Relaxed structures: Cmcm ZrSi2(001) on R-3c PrAlO3(10-14)

3 cells of ZrSi2(001) on 2 of PrAlO3(10-14), with [310] along [3-2-1-1]; the film is strained by +1.6% and −3.4% in the plane and +0.9% along its normal. The learned potential PET-MAD placed the film on the substrate, for up to three pairs of terminations. DFT then relaxed up to 6 Å on each side of the interface, with the rest of the substrate held and the rest of the film rigid, and the same atoms of each slab alone.

The interface (28 Al, 84 O, 28 Pr, 42 Si and 21 Zr atoms), relaxed in r2SCAN+rVV10:
203
Lattice="5.3346 7.5216 0 -5.3346 7.5216 0 0 0 44.8" pbc="T T F"
O 1.674 3.665 6.728
O -1.678 7.427 6.729
O 3.657 7.427 6.729
O 1.674 11.187 6.728
O 0.041 1.766 7.698
Pr -2.659 5.529 7.683
O -0.04 5.53 7.697
Pr 2.675 5.529 7.683
Pr -2.676 9.287 7.684
O 0.041 9.288 7.698
Pr 2.658 9.287 7.684
O -0.04 13.051 7.697
Al 0.211 3.655 7.822
Al -0.212 7.415 7.823
Al 5.122 7.415 7.823
Al 0.211 11.177 7.822
O -1.434 3.613 8.842
O -3.902 7.373 8.846
O 1.432 7.373 8.846
O -1.434 11.134 8.842
O 1.191 3.704 9.332
O -1.194 7.465 9.334
O 4.141 7.465 9.334
O 1.191 11.226 9.332
Pr 0.009 1.772 10.439
O -2.569 5.539 10.42
Pr -0.01 5.533 10.439
O 2.765 5.539 10.42
Al -2.673 7.421 10.425
Al 2.661 7.421 10.425
O -2.764 9.301 10.419
Pr 0.009 9.294 10.439
O 2.57 9.301 10.419
Al -2.663 11.181 10.423
Al 2.672 11.181 10.423
Pr -0.01 13.055 10.439
O -1.211 3.567 11.633
O -4.124 7.328 11.634
O 1.211 7.328 11.634
O -1.211 11.089 11.633
O 1.463 3.768 11.913
O -1.463 7.529 11.913
O 3.872 7.529 11.913
O 1.462 11.29 11.913
O 0.22 1.789 13.106
Al 0 3.67 13.106
Pr -2.667 5.55 13.106
O -0.22 5.55 13.106
Pr 2.667 5.55 13.106
Al 0 7.431 13.106
Pr -2.667 9.311 13.106
O 0.22 9.311 13.106
Pr 2.667 9.311 13.106
Al 0 11.191 13.106
O -0.22 13.072 13.106
Al 0 14.952 13.106
O -1.444 3.525 14.322
O -3.891 7.286 14.322
O 1.444 7.286 14.322
O -1.444 11.047 14.322
O 1.224 3.837 14.541
O -1.223 7.598 14.541
O 4.111 7.598 14.541
O 1.224 11.359 14.541
Pr 0 1.812 15.757
O -2.447 5.573 15.757
Pr 0 5.573 15.757
O 2.888 5.573 15.757
Al -2.667 7.453 15.757
Al 2.667 7.453 15.757
O -2.888 9.334 15.757
Pr 0 9.334 15.757
O 2.447 9.334 15.757
Al -2.667 11.214 15.757
Al 2.667 11.214 15.757
Pr 0 13.095 15.757
O -1.224 3.548 16.973
O -4.111 7.308 16.973
O 1.224 7.308 16.973
O -1.223 11.069 16.973
O 1.444 3.86 17.192
O -1.444 7.621 17.192
O 3.891 7.621 17.192
O 1.444 11.382 17.192
O 0.22 1.835 18.408
Al 0 3.715 18.408
Pr -2.667 5.596 18.408
O -0.22 5.596 18.408
Pr 2.667 5.596 18.408
Al 0 7.476 18.408
Pr -2.667 9.357 18.408
O 0.22 9.357 18.408
Pr 2.667 9.357 18.408
Al 0 11.237 18.408
O -0.22 13.117 18.408
Al 0 14.998 18.408
O -1.473 3.59 19.59
O -3.848 7.388 19.567
O 1.49 7.381 19.578
O -1.477 11.121 19.598
O 1.188 3.835 19.907
O -1.181 7.609 19.906
O 4.149 7.606 19.902
O 1.181 11.337 19.91
Pr 0.003 1.878 21.02
O -2.55 5.609 20.987
O 2.799 5.62 21.048
Al -2.659 3.76 21.076
Pr -0.022 5.653 21.058
Al -2.688 7.46 21.059
Al 2.663 7.489 21.076
O -2.788 9.367 21.088
Pr 0.013 9.405 21.051
O 2.566 9.391 21.106
Al -2.656 11.275 21.088
Pr -0.024 13.121 21.079
O -4.18 7.399 22.147
O 1.16 7.458 22.145
O -1.186 3.757 22.197
O -1.169 11.209 22.206
O 1.536 3.838 22.665
O -1.525 7.451 22.677
O 3.807 7.522 22.668
O 1.509 11.35 22.704
O 0.066 1.886 23.509
Al -0.056 3.769 23.588
Al -5.262 7.499 23.593
Al 0.164 7.51 23.637
O -0.024 9.362 23.626
O 0.024 5.646 23.701
Pr -2.699 9.338 23.661
Pr 2.69 9.47 23.737
Al -0.138 11.239 23.724
O -0.085 13.122 23.713
Pr 2.681 5.672 23.899
Pr -2.657 5.643 23.957
O -3.895 7.58 24.746
O 1.659 7.649 24.769
O -1.686 11.19 24.848
O -1.299 3.677 24.909
Si -0.979 2.802 26.423
Si -2.088 10.423 26.43
Si 1.13 10.429 26.609
Zr 2.753 7.994 26.819
Zr -4.229 8.125 26.764
Si 1.031 5.849 26.948
Zr -0.643 8.074 26.936
Si -0.775 13.488 26.923
Si -2.399 5.967 27.011
Zr 1.071 3.647 28.459
Si -0.727 1.407 28.589
Zr -2.472 3.748 28.648
Si 2.828 5.921 28.636
Si -2.479 8.966 28.605
Si 1.104 9.031 28.607
Zr -0.692 11.287 28.62
Si 1.07 13.507 28.585
Si -0.676 5.913 28.663
Si -0.686 2.87 30.461
Si -2.486 5.902 30.511
Si 1.087 5.871 30.497
Zr -4.26 8.093 30.503
Zr -0.693 8.092 30.478
Zr 2.848 8.091 30.501
Si -2.489 10.412 30.462
Si 1.08 10.441 30.496
Si -0.704 13.425 30.494
Si -0.701 1.39 32.347
Zr -2.479 3.757 32.347
Zr 1.078 3.757 32.347
Si -0.7 5.925 32.346
Si 2.856 5.925 32.346
Si -2.479 8.912 32.347
Si 1.077 8.912 32.347
Zr -0.7 11.279 32.347
Si 1.078 13.446 32.346
Si -0.701 2.952 34.191
Si -2.477 5.891 34.156
Si 1.08 5.891 34.156
Zr -4.257 8.066 34.175
Zr -0.701 8.066 34.175
Zr 2.856 8.066 34.175
Si -2.479 10.474 34.191
Si 1.078 10.474 34.191
Si -0.698 13.413 34.156
Si -0.7 1.452 36.025
Si -2.478 8.973 36.025
Si 1.078 8.973 36.025
Zr -2.478 3.736 36.099
Zr 1.078 3.736 36.099
Si -0.698 5.921 36.061
Si 2.858 5.921 36.061
Zr -0.7 11.257 36.099
Si 1.08 13.443 36.061
Si -2.475 5.961 37.747
Si 1.081 5.961 37.747
Si -0.697 13.483 37.747
Zr -4.256 8.072 37.78
Zr -0.7 8.072 37.78
Zr 2.857 8.072 37.78
Si -0.698 2.679 38.043
Si -2.476 10.201 38.043
Si 1.081 10.201 38.043

The strained slab of Cmcm ZrSi2(001) alone (42 Si and 21 Zr atoms), relaxed in r2SCAN+rVV10:
63
Lattice="5.3346 7.5216 0 -5.3346 7.5216 0 0 0 25.6" pbc="T T F"
Si -0.702 2.726 7.107
Si -2.481 10.248 7.107
Si 1.076 10.248 7.107
Si -2.48 6.003 7.333
Si 1.076 6.003 7.333
Zr -4.259 8.136 7.328
Zr -0.702 8.136 7.328
Zr 2.854 8.136 7.328
Si -0.702 13.525 7.333
Zr -2.48 3.769 9.032
Zr 1.076 3.769 9.032
Si -0.702 5.985 9.046
Si 2.854 5.985 9.046
Zr -0.702 11.291 9.032
Si 1.076 13.507 9.046
Si -0.702 1.461 9.101
Si -2.48 8.983 9.101
Si 1.076 8.983 9.101
Si -0.702 2.959 10.934
Si -2.48 5.937 10.925
Si 1.076 5.937 10.925
Si -2.48 10.481 10.934
Si 1.076 10.481 10.934
Si -0.702 13.459 10.925
Zr -4.259 8.133 10.954
Zr -0.702 8.133 10.954
Zr 2.854 8.133 10.954
Si -0.703 1.448 12.802
Zr -2.48 3.815 12.802
Zr 1.076 3.815 12.802
Si -0.702 5.983 12.802
Si 2.855 5.983 12.802
Si -2.481 8.97 12.802
Si 1.076 8.97 12.802
Zr -0.702 11.337 12.802
Si 1.076 13.504 12.802
Si -0.702 3.01 14.647
Si -2.478 5.949 14.611
Si 1.078 5.949 14.611
Zr -4.259 8.124 14.631
Zr -0.702 8.124 14.631
Zr 2.854 8.124 14.631
Si -2.48 10.532 14.647
Si 1.076 10.532 14.647
Si -0.7 13.471 14.611
Si -0.702 1.51 16.48
Si -0.7 5.979 16.517
Si 2.856 5.979 16.517
Si -2.48 9.031 16.48
Si 1.076 9.031 16.48
Si 1.078 13.501 16.517
Zr -2.48 3.794 16.555
Zr 1.076 3.794 16.555
Zr -0.702 11.315 16.555
Si -2.477 6.019 18.202
Si 1.079 6.019 18.202
Zr -4.258 8.13 18.235
Zr -0.701 8.13 18.235
Zr 2.855 8.13 18.235
Si -0.699 13.541 18.202
Si -0.699 2.737 18.498
Si -2.478 10.259 18.498
Si 1.079 10.259 18.498
